Relaxed structures: P63/mmc ZrNi3(0001) on Fm-3m Al(111)

4 cells of ZrNi3(0001) on 13 of Al(111), with [2-1-10] along [3-41]; the film is strained by −3.4% and −3.4% in the plane and +3.0% along its normal. The learned potential PET-MAD placed the film on the substrate, for up to three pairs of terminations. DFT then relaxed up to 6 Å on each side of the interface, with the rest of the substrate held and the rest of the film rigid, and the same atoms of each slab alone.

The interface (78 Al, 72 Ni and 24 Zr atoms), relaxed in r2SCAN+rVV10:
174
Lattice="-2.8127 9.7434 0 -7.0317 -7.3076 0 0 0 38.4" pbc="T T F"
Al -7.033 -4.069 6.804
Al -4.221 -4.069 6.804
Al -8.44 -1.633 6.804
Al -5.627 -1.633 6.804
Al -2.814 -1.633 6.804
Al -7.033 0.803 6.804
Al -4.221 0.803 6.804
Al -1.408 0.803 6.804
Al -8.44 3.239 6.804
Al -5.627 3.239 6.804
Al -2.814 3.239 6.804
Al -4.221 5.675 6.804
Al -2.814 8.111 6.804
Al -7.03 -5.688 9.122
Al -5.624 -3.252 9.122
Al -7.03 -0.816 9.122
Al -4.217 -0.816 9.122
Al -1.405 -0.816 9.122
Al -8.436 1.62 9.122
Al -5.624 1.62 9.122
Al -2.811 1.62 9.122
Al -7.03 4.056 9.122
Al -4.217 4.056 9.122
Al -1.405 4.056 9.122
Al -5.624 6.492 9.122
Al -2.811 6.492 9.122
Al -5.625 -4.872 11.419
Al -7.032 -2.436 11.419
Al -4.219 -2.436 11.419
Al -8.438 0 11.419
Al -5.625 0 11.419
Al -2.813 0 11.419
Al 0 0 11.419
Al -7.032 2.436 11.419
Al -4.219 2.436 11.419
Al -1.406 2.436 11.419
Al -5.625 4.872 11.419
Al -2.813 4.872 11.419
Al -4.219 7.308 11.419
Al -7.032 -4.06 13.715
Al -4.219 -4.06 13.715
Al -8.438 -1.624 13.715
Al -5.625 -1.624 13.715
Al -2.813 -1.624 13.715
Al -7.032 0.812 13.715
Al -4.219 0.812 13.715
Al -1.406 0.812 13.715
Al -8.438 3.248 13.715
Al -5.625 3.248 13.715
Al -2.813 3.248 13.715
Al -4.219 5.684 13.715
Al -2.813 8.12 13.715
Al -5.702 1.557 15.94
Al -2.723 1.615 15.943
Al -4.268 4.163 15.946
Al -7.018 -5.667 16.006
Al -5.632 -3.249 16.005
Al -7.041 -0.826 16.014
Al -1.399 -0.766 16.002
Al -8.421 1.598 16.006
Al -5.658 6.516 16.006
Al -2.862 6.501 15.999
Al -4.203 -0.759 16.115
Al -7.019 4.033 16.112
Al -1.464 4.061 16.111
Al -4.231 2.444 17.85
Al -8.536 -0.092 18.224
Al -9.725 2.419 18.223
Al -4.274 7.446 18.224
Al -5.747 -4.812 18.256
Al -4.219 -2.551 18.259
Al -6.938 -2.362 18.261
Al -2.599 0.261 18.459
Al -6.935 2.118 18.455
Al -3.155 4.95 18.458
Al -5.289 -0.093 18.636
Al -1.502 2.801 18.634
Al -5.894 4.628 18.626
Ni -3.119 6.668 20.245
Ni -1.12 -0.624 20.255
Ni -8.43 1.286 20.258
Ni -4.572 -4.205 20.371
Ni -6.994 -3.674 20.381
Ni -5.324 -1.839 20.377
Ni -3.579 -0.016 20.615
Zr -4.221 2.441 20.581
Ni -6.672 3.117 20.608
Ni -2.417 4.229 20.611
Zr -6.348 -6.09 20.748
Ni -6.105 0.74 20.66
Ni -1.806 1.663 20.655
Ni -4.758 4.925 20.65
Zr -2.805 -2.442 20.754
Zr -7.738 -1.193 20.755
Zr -2.816 8.128 22.673
Ni -5.947 -4.572 22.756
Ni -4.312 -2.85 22.762
Ni -6.624 -2.295 22.761
Ni -2.443 -0.921 22.77
Zr -4.952 -0.398 22.801
Ni -7.386 0.304 22.808
Ni -0.785 0.774 22.806
Ni -3.132 1.37 22.777
Ni -5.696 2.037 22.778
Ni -8.025 2.588 22.771
Zr -1.396 3.233 22.798
Ni -3.837 3.923 22.777
Zr -6.318 4.497 22.796
Ni -2.196 5.665 22.775
Ni -4.493 6.254 22.807
Ni -1.101 -0.564 24.93
Ni -8.386 1.245 24.931
Ni -3.177 6.649 24.93
Zr -6.327 -6.082 24.974
Ni -4.627 -4.2 24.952
Ni -6.959 -3.628 24.953
Zr -2.815 -2.424 24.976
Ni -5.298 -1.894 24.953
Zr -7.74 -1.212 24.976
Ni -3.444 0.028 24.953
Ni -6.042 0.675 24.957
Ni -1.779 1.751 24.956
Zr -4.221 2.445 24.979
Ni -6.701 2.98 24.951
Ni -2.517 4.322 24.952
Ni -4.843 4.904 24.955
Ni -5.96 -4.584 27.131
Ni -4.298 -2.857 27.132
Ni -6.625 -2.281 27.133
Ni -2.444 -0.93 27.131
Zr -4.924 -0.4 27.147
Ni -7.366 0.288 27.131
Ni -0.783 0.796 27.132
Ni -3.109 1.373 27.133
Ni -5.705 2.014 27.132
Ni -8.031 2.591 27.133
Zr -1.408 3.254 27.147
Ni -3.85 3.941 27.131
Zr -6.33 4.472 27.147
Ni -2.189 5.668 27.132
Ni -4.515 6.245 27.133
Zr -2.815 8.126 27.147
Zr -6.33 -6.082 29.302
Ni -4.613 -4.216 29.334
Ni -6.98 -3.63 29.334
Zr -2.814 -2.428 29.302
Ni -5.289 -1.873 29.337
Zr -7.736 -1.211 29.302
Ni -1.097 -0.563 29.334
Ni -3.464 0.024 29.334
Ni -6.019 0.655 29.334
Ni -8.387 1.242 29.334
Ni -1.773 1.781 29.337
Zr -4.221 2.443 29.302
Ni -6.695 2.999 29.337
Ni -2.503 4.309 29.334
Ni -4.871 4.895 29.334
Ni -3.179 6.653 29.337
Ni -5.974 -4.645 31.425
Ni -4.238 -2.84 31.425
Ni -6.669 -2.234 31.427
Ni -2.458 -0.991 31.425
Ni -7.381 0.227 31.425
Ni -0.722 0.814 31.425
Ni -3.153 1.42 31.427
Ni -5.644 2.032 31.425
Ni -8.075 2.638 31.427
Ni -3.865 3.881 31.425
Ni -2.128 5.686 31.425
Ni -4.559 6.292 31.427
Zr -4.921 -0.397 31.587
Zr -1.405 3.257 31.587
Zr -6.327 4.475 31.587
Zr -2.812 8.129 31.587

The strained slab of P63/mmc ZrNi3(0001) alone (72 Ni and 24 Zr atoms), relaxed in r2SCAN+rVV10:
96
Lattice="-2.8127 9.7434 0 -7.0317 -7.3076 0 0 0 25.6" pbc="T T F"
Zr -6.326 -6.082 7.297
Zr -2.811 -2.428 7.297
Zr -7.733 -1.21 7.297
Zr -4.217 2.444 7.297
Ni -4.562 -4.262 7.434
Ni -7.039 -3.649 7.434
Ni -5.27 -1.812 7.433
Ni -1.046 -0.608 7.434
Ni -3.524 0.005 7.434
Ni -5.968 0.61 7.434
Ni -8.446 1.223 7.434
Ni -1.754 1.842 7.433
Ni -6.676 3.06 7.433
Ni -2.452 4.263 7.434
Ni -4.93 4.877 7.434
Ni -3.16 6.714 7.433
Ni -5.96 -4.599 9.514
Ni -4.278 -2.848 9.516
Ni -6.631 -2.265 9.516
Ni -2.444 -0.945 9.514
Ni -7.366 0.273 9.514
Ni -0.762 0.806 9.516
Ni -3.115 1.389 9.516
Ni -5.684 2.024 9.516
Ni -8.037 2.606 9.516
Ni -3.85 3.926 9.514
Ni -2.168 5.678 9.516
Ni -4.522 6.26 9.516
Zr -4.919 -0.394 9.576
Zr -1.403 3.259 9.576
Zr -6.326 4.477 9.576
Zr -2.81 8.131 9.576
Zr -6.326 -6.08 11.692
Ni -4.627 -4.198 11.725
Ni -6.951 -3.623 11.725
Zr -2.81 -2.426 11.692
Ni -5.292 -1.899 11.724
Zr -7.733 -1.208 11.692
Ni -1.112 -0.544 11.725
Ni -3.435 0.031 11.725
Ni -6.034 0.674 11.725
Ni -8.357 1.249 11.725
Ni -1.776 1.755 11.724
Zr -4.217 2.445 11.692
Ni -6.698 2.973 11.724
Ni -2.518 4.328 11.725
Ni -4.842 4.903 11.725
Ni -3.182 6.626 11.724
Ni -5.956 -4.583 13.887
Ni -4.294 -2.857 13.888
Ni -6.621 -2.28 13.888
Ni -2.44 -0.93 13.887
Zr -4.92 -0.399 13.902
Ni -7.362 0.288 13.887
Ni -0.779 0.797 13.888
Ni -3.105 1.373 13.888
Ni -5.701 2.015 13.888
Ni -8.027 2.591 13.888
Zr -1.404 3.255 13.902
Ni -3.846 3.942 13.887
Zr -6.326 4.473 13.902
Ni -2.185 5.669 13.888
Ni -4.511 6.245 13.888
Zr -2.811 8.127 13.902
Zr -6.326 -6.082 16.057
Ni -4.609 -4.216 16.089
Ni -6.976 -3.629 16.089
Zr -2.81 -2.428 16.057
Ni -5.284 -1.872 16.092
Zr -7.732 -1.21 16.057
Ni -1.093 -0.562 16.089
Ni -3.46 0.024 16.089
Ni -6.015 0.656 16.089
Ni -8.382 1.242 16.089
Ni -1.769 1.782 16.092
Zr -4.216 2.444 16.057
Ni -6.691 3 16.092
Ni -2.499 4.31 16.089
Ni -4.867 4.896 16.089
Ni -3.175 6.654 16.092
Ni -5.97 -4.644 18.18
Ni -4.234 -2.839 18.18
Ni -6.665 -2.233 18.182
Ni -2.454 -0.99 18.18
Ni -7.376 0.228 18.18
Ni -0.718 0.815 18.18
Ni -3.149 1.421 18.182
Ni -5.64 2.033 18.18
Ni -8.071 2.639 18.182
Ni -3.861 3.882 18.18
Ni -2.124 5.686 18.18
Ni -4.555 6.292 18.182
Zr -4.917 -0.396 18.343
Zr -1.401 3.258 18.343
Zr -6.323 4.476 18.343
Zr -2.808 8.13 18.343
